Relaxed structures: Fm-3m KBr(100) on I4/mmm Ba2SnO4(001)

4 cells of KBr(100) on 5 of Ba2SnO4(001), with [01-1] along [2-10]; the film is strained by +0.1% and +0.1% in the plane and +0.3% along its normal. The learned potential PET-MAD placed the film on the substrate, for up to three pairs of terminations. DFT then relaxed up to 6 Å on each side of the interface, with the rest of the substrate held and the rest of the film rigid, and the same atoms of each slab alone.

The interface (30 Ba, 24 Br, 24 K, 60 O and 15 Sn atoms), relaxed in r2SCAN+rVV10:
153
Lattice="4.1438 8.2876 0 -8.2876 4.1438 0 0 0 50.4" pbc="T T F"
O -0.004 0.004 6.748
O -4.148 4.147 6.748
O -0.004 4.147 6.748
O -4.148 8.291 6.748
O -0.004 8.291 6.748
Ba -2.071 2.072 6.846
Ba -6.215 6.216 6.846
Ba -2.071 6.216 6.846
Ba 2.072 6.216 6.846
Ba -2.071 10.36 6.846
Sn -0.004 0.001 8.787
O -4.146 2.074 8.79
O -0.002 2.074 8.79
O -6.219 4.144 8.79
Sn -4.148 4.145 8.787
O -2.075 4.144 8.79
Sn -0.004 4.145 8.787
O 2.069 4.144 8.79
O -4.146 6.217 8.79
O -0.002 6.217 8.79
Sn -4.148 8.289 8.787
O -2.075 8.288 8.79
Sn -0.004 8.289 8.787
O 2.069 8.288 8.79
O -4.146 10.361 8.79
Ba -2.076 2.071 10.732
Ba -6.22 6.215 10.732
Ba -2.076 6.215 10.732
Ba 2.068 6.215 10.732
Ba -2.076 10.359 10.732
O -0.001 0.005 10.856
O -4.145 4.149 10.856
O -0.001 4.149 10.856
O -4.145 8.292 10.856
O -0.001 8.292 10.856
O -2.072 2.072 13.353
O -6.216 6.216 13.353
O -2.072 6.216 13.353
O 2.072 6.216 13.353
O -2.072 10.359 13.353
Ba 0 0 13.477
Ba -4.144 4.144 13.477
Ba 0 4.144 13.477
Ba -4.144 8.288 13.477
Ba 0 8.288 13.477
O -4.144 2.072 15.424
Sn -2.072 2.072 15.424
O 0 2.072 15.424
O -6.216 4.144 15.424
O -2.072 4.144 15.424
O 2.072 4.144 15.424
Sn -6.216 6.216 15.424
O -4.144 6.216 15.424
Sn -2.072 6.216 15.424
O 0 6.216 15.424
Sn 2.072 6.216 15.424
O -2.072 8.288 15.424
O 2.072 8.288 15.424
O -4.144 10.359 15.424
Sn -2.072 10.359 15.424
Ba 0 0 17.37
Ba -4.144 4.144 17.37
Ba 0 4.144 17.37
Ba -4.144 8.288 17.37
Ba 0 8.288 17.37
O -2.072 2.072 17.494
O -6.216 6.216 17.494
O -2.072 6.216 17.494
O 2.072 6.216 17.494
O -2.072 10.359 17.494
O 0.008 4.138 19.985
O -4.131 4.155 20.005
O -4.143 8.281 20.018
O -0.011 8.302 19.973
O -4.134 12.413 19.977
Ba -2.076 2.081 20.104
Ba -6.202 6.22 20.115
Ba -2.084 6.21 20.115
Ba 2.09 6.198 20.109
Ba -2.073 10.352 20.114
O -0.002 2.09 22.017
O -6.217 4.137 22.022
Sn -8.276 4.157 22.041
O 0.002 6.203 21.989
Sn 0.006 8.265 22.034
O 2.084 8.289 22.013
Sn -4.163 4.146 22.084
O -2.086 4.132 22.089
Sn 0.008 4.15 22.056
O -4.134 6.214 22.107
O -6.195 8.291 22.098
Sn -4.126 8.279 22.104
O -2.066 8.292 22.065
O -4.139 10.357 22.1
O 0.006 10.351 22.073
Ba -2.121 2.055 23.945
Ba -2.027 6.148 24.005
Ba -6.285 6.258 24.005
Ba 2.146 6.276 23.986
Ba -2.039 10.324 23.998
O -0.007 0.09 24.07
O -4.238 4.095 24.14
O -0.009 4.175 24.095
O 0.057 8.203 24.059
O -4.07 8.296 24.18
K -3.591 8.157 26.951
K -5.382 4.06 27.116
Br -0.377 9.291 27.245
Br -4.578 11.177 27.235
Br -2.36 5.036 27.296
Br -6.59 7.072 27.328
K 0.588 6.1 27.357
K -1.306 1.851 27.495
Br -3.476 8.13 30.433
Br -5.545 4.013 30.459
Br 0.668 6.079 30.545
K -0.404 9.195 30.529
K -4.484 11.211 30.527
Br -1.402 1.918 30.604
K -2.448 5.051 30.565
K -6.554 7.106 30.579
K -1.401 1.916 33.81
K -5.545 3.988 33.81
Br -2.437 5.024 33.81
K 0.671 6.06 33.81
Br -6.581 7.096 33.81
K -3.473 8.132 33.81
Br -0.365 9.168 33.81
Br -4.509 11.24 33.81
Br -1.401 1.916 37.091
Br -5.545 3.988 37.091
K -2.437 5.024 37.091
Br 0.671 6.06 37.091
K -6.581 7.096 37.091
Br -3.473 8.132 37.091
K -0.365 9.168 37.091
K -4.509 11.24 37.091
K -1.39 1.925 40.376
K -5.534 3.997 40.376
Br -2.442 5.024 40.366
K 0.682 6.068 40.376
Br -6.586 7.096 40.366
K -3.462 8.14 40.376
Br -0.37 9.168 40.366
Br -4.514 11.24 40.366
K -2.437 5.025 43.635
K -6.581 7.096 43.635
K -0.365 9.168 43.635
K -4.509 11.24 43.635
Br -1.401 1.916 43.652
Br -5.545 3.987 43.652
Br 0.67 6.059 43.652
Br -3.473 8.131 43.652

The strained slab of Fm-3m KBr(100) alone (24 Br and 24 K atoms), relaxed in r2SCAN+rVV10:
48
Lattice="4.1438 8.2876 0 -8.2876 4.1438 0 0 0 30.24" pbc="T T F"
K -1.399 1.929 6.945
Br -2.436 5.043 6.923
Br -6.581 7.111 6.921
Br -0.366 9.186 6.919
Br -4.505 11.257 6.926
K -5.537 4.006 6.952
K 0.673 6.076 6.952
K -3.473 8.149 6.95
Br -1.405 1.924 10.209
Br -5.55 3.995 10.208
K -2.439 5.032 10.199
Br 0.669 6.067 10.212
K -6.586 7.1 10.2
Br -3.478 8.143 10.209
K -0.369 9.171 10.195
K -4.511 11.25 10.207
K -1.401 1.916 13.479
K -5.545 3.988 13.479
Br -2.437 5.024 13.479
K 0.671 6.06 13.479
Br -6.581 7.096 13.479
K -3.473 8.132 13.479
Br -0.365 9.168 13.479
Br -4.509 11.24 13.479
Br -1.401 1.916 16.76
Br -5.545 3.988 16.76
K -2.437 5.024 16.76
Br 0.671 6.06 16.76
K -6.581 7.096 16.76
Br -3.473 8.132 16.76
K -0.365 9.168 16.76
K -4.509 11.24 16.76
K -1.39 1.925 20.046
K -5.534 3.997 20.046
Br -2.442 5.024 20.036
K 0.682 6.068 20.046
Br -6.586 7.096 20.036
K -3.462 8.14 20.046
Br -0.37 9.168 20.036
Br -4.514 11.24 20.036
Br -1.401 1.916 23.321
Br -5.545 3.987 23.321
K -2.437 5.025 23.304
Br 0.67 6.059 23.321
K -6.581 7.096 23.304
Br -3.473 8.131 23.321
K -0.365 9.168 23.304
K -4.509 11.24 23.304
